Relaxed structures: PtGe on CdS(0001)

The contact is strained to fit the semiconductor's face, in one or more orientations, and the learned potential PET-MAD chose the terminations. DFT then relaxed each cell, with the semiconductor's middle held.

A periodic cell with two interfaces (Cd32Ge24Pt24S32), relaxed in r2SCAN:
112
Lattice="0 7.2232 0 -8.3407 0 0 1.3075 -3.1381 40.3368" pbc="T T T"
S -4.17 2.408 1.277
S 0 2.408 1.277
S -6.255 6.019 1.277
S -2.085 6.019 1.277
Cd -4.17 0 2.111
Cd 0 0 2.111
Cd -6.255 3.612 2.111
Cd -2.085 3.612 2.111
S -4.17 0 4.666
S 0 0 4.666
S -6.255 3.612 4.666
S -2.085 3.612 4.666
Cd -4.17 2.408 5.5
Cd 0 2.408 5.5
Cd -6.255 6.019 5.5
Cd -2.085 6.019 5.5
S 0.042 2.368 8.03
S -6.301 5.991 8.024
S -4.103 2.388 8.057
S -2.115 5.972 8.068
Cd -4.223 -0.035 8.844
Cd -6.217 3.583 8.829
Cd -0.03 -0.026 8.882
Cd -2.001 3.566 8.932
S -4.41 -0.11 11.391
S -0.145 -0.012 11.419
S -6.144 3.579 11.365
S -1.841 3.487 11.497
Cd -4.028 2.328 12.038
Cd -2.257 5.951 12.129
Cd -6.591 5.869 12.534
Cd 0.335 2.262 12.639
Ge -4.711 0.43 14.613
Pt -7.149 0.486 14.743
Ge -4.732 4.15 14.666
Pt -3.123 2.295 14.751
Pt -7.168 4.089 14.765
Pt -3.015 5.894 14.824
Ge -1.255 0.448 15.334
Ge -1.257 4.127 15.337
Ge -7.424 2.27 16.39
Ge -7.445 5.897 16.392
Ge -4.01 2.257 17.093
Ge -3.995 5.879 17.124
Pt -1.534 2.269 17.181
Pt -1.518 -1.34 17.295
Pt -5.699 0.451 17.316
Pt -5.689 4.074 17.308
Pt -7.418 -1.35 18.921
Pt -3.284 0.457 18.901
Pt -7.431 2.264 18.902
Pt -3.275 4.055 18.904
Ge -0.818 0.469 19.029
Ge -0.814 4.063 19.023
Ge -5.744 0.458 19.801
Ge -5.736 4.055 19.805
Ge -3.544 2.253 20.641
Ge -3.552 -1.347 20.651
Ge -0.115 -1.34 21.369
Ge -0.125 2.247 21.412
Pt -5.987 -1.352 21.545
Pt -1.842 0.452 21.507
Pt -1.853 4.093 21.48
Pt -6.018 2.23 21.561
Pt -3.607 -1.308 23.146
Pt -3.477 2.29 23.095
Pt 0.561 4.084 23.115
Pt 0.578 0.343 23.247
Ge -5.266 4.02 23.306
Ge -5.272 0.57 23.46
Ge -1.848 4.115 23.996
Ge -1.88 0.48 24.054
Ge 0.288 2.225 24.969
Ge 0.263 -1.409 25.177
Pt -6.297 3.92 25.545
Ge -4.726 -1.415 25.59
Pt -2.286 -1.338 25.695
Pt -6.228 0.523 25.733
Pt -2.12 2.351 25.694
Ge -4.55 2.333 26.278
S -1.074 2.804 27.847
S -2.66 -0.836 28.045
S -6.945 -0.466 27.995
Cd -7.143 4.133 28.334
S -4.905 2.792 28.576
Cd -0.693 0.545 28.964
Cd -4.773 0.266 29.073
Cd -2.807 4.098 29.151
S -7.093 4.104 31.164
S -0.743 0.506 31.479
S -4.941 0.439 31.576
S -2.868 4.095 31.636
Cd -5.076 2.922 32.244
Cd -7.045 -0.833 32.28
Cd -2.81 -0.686 32.328
Cd -0.697 2.929 32.3
S -7.033 -0.73 34.836
S -2.863 -0.73 34.836
S -4.948 2.881 34.836
S -0.778 2.881 34.836
Cd -4.948 0.473 35.671
Cd -0.778 0.473 35.671
Cd -7.033 4.085 35.671
Cd -2.863 4.085 35.671
S -4.948 0.473 38.225
S -0.778 0.473 38.225
S -7.033 4.085 38.225
S -2.863 4.085 38.225
Cd -7.033 -0.73 39.06
Cd -2.863 -0.73 39.06
Cd -4.948 2.881 39.06
Cd -0.778 2.881 39.06

A periodic cell with two interfaces (Cd24Ge17Pt19S24), relaxed in r2SCAN:
84
Lattice="0 7.2232 0 -6.2555 -3.6116 0 -1.0868 -3.1602 40.4877" pbc="T T T"
S -6.255 -1.204 1.277
S -2.085 -1.204 1.277
S -4.17 2.408 1.277
Cd -6.256 -3.612 2.111
Cd -4.17 0 2.111
Cd -2.085 3.612 2.111
S -6.256 -3.612 4.666
S -4.17 0 4.666
S -2.085 3.612 4.666
Cd -6.255 -1.204 5.5
Cd -2.085 -1.204 5.5
Cd -4.17 2.408 5.5
S -6.184 -1.191 8.032
S -4.139 2.332 8.044
S -2.099 -1.242 8.06
Cd -6.223 -3.631 8.746
Cd -2.05 3.545 8.832
Cd -4.109 -0.054 9.053
S -6.364 -3.447 11.246
S -2.092 3.552 11.389
S -4.606 0.551 11.5
Cd -4.253 3.437 12.621
Cd -0.882 5.385 12.607
Cd -1.031 1.792 12.944
Ge -4.099 -0.082 13.575
Pt -5.023 -2.084 14.742
Pt -1.901 -0.265 14.692
Pt -5.274 1.978 14.778
Pt -2.178 3.92 14.794
Ge -6.213 -0.086 15.647
Ge -3.009 1.781 15.608
Ge -6.262 -3.627 16.387
Ge -3.155 -1.768 16.422
Pt -5.465 -1.542 17.591
Pt -2.288 0.297 17.555
Pt -5.146 1.482 17.608
Pt -1.978 3.281 17.608
Ge -4.25 3.591 18.585
Ge -1.126 5.403 18.621
Ge -4.2 -0.015 19.334
Ge -1.082 1.786 19.383
Pt -5.022 -2.125 20.419
Pt -1.931 -0.333 20.445
Pt -5.449 2.086 20.467
Pt -2.352 3.875 20.471
Ge -6.315 -0.014 21.501
Ge -3.192 1.746 21.542
Ge -6.302 -3.638 22.253
Ge -3.169 -1.839 22.293
Pt -5.499 -1.493 23.267
Pt -2.312 0.271 23.349
Pt -1.964 3.26 23.342
Pt -5.07 1.524 23.478
Ge -4.273 -3.557 24.401
Ge -1.048 -1.948 24.5
Ge -4.07 0.2 25.275
Ge -1.094 1.849 25.326
Pt -5.011 -1.907 26.051
Pt -1.83 -0.363 26.074
Pt -2.486 3.749 26.093
S -5.296 -0.842 28.223
S -3.226 2.926 28.171
S -1.115 -0.744 28.288
Cd -3.231 0.468 28.977
Cd -1.109 4.028 29.029
Cd -5.284 -3.168 29.177
S -3.205 0.466 31.551
S -1.099 4.064 31.584
S -5.278 -3.173 31.691
Cd -1.147 -0.756 32.441
Cd -5.269 -0.732 32.444
Cd -3.165 2.846 32.45
S -5.257 -0.752 34.987
S -1.087 -0.752 34.987
S -3.172 2.859 34.987
Cd -5.257 -3.16 35.822
Cd -3.172 0.451 35.822
Cd -1.087 4.063 35.822
S -5.257 -3.16 38.376
S -3.172 0.451 38.376
S -1.087 4.063 38.376
Cd -5.257 -0.752 39.21
Cd -1.087 -0.752 39.21
Cd -3.172 2.859 39.21
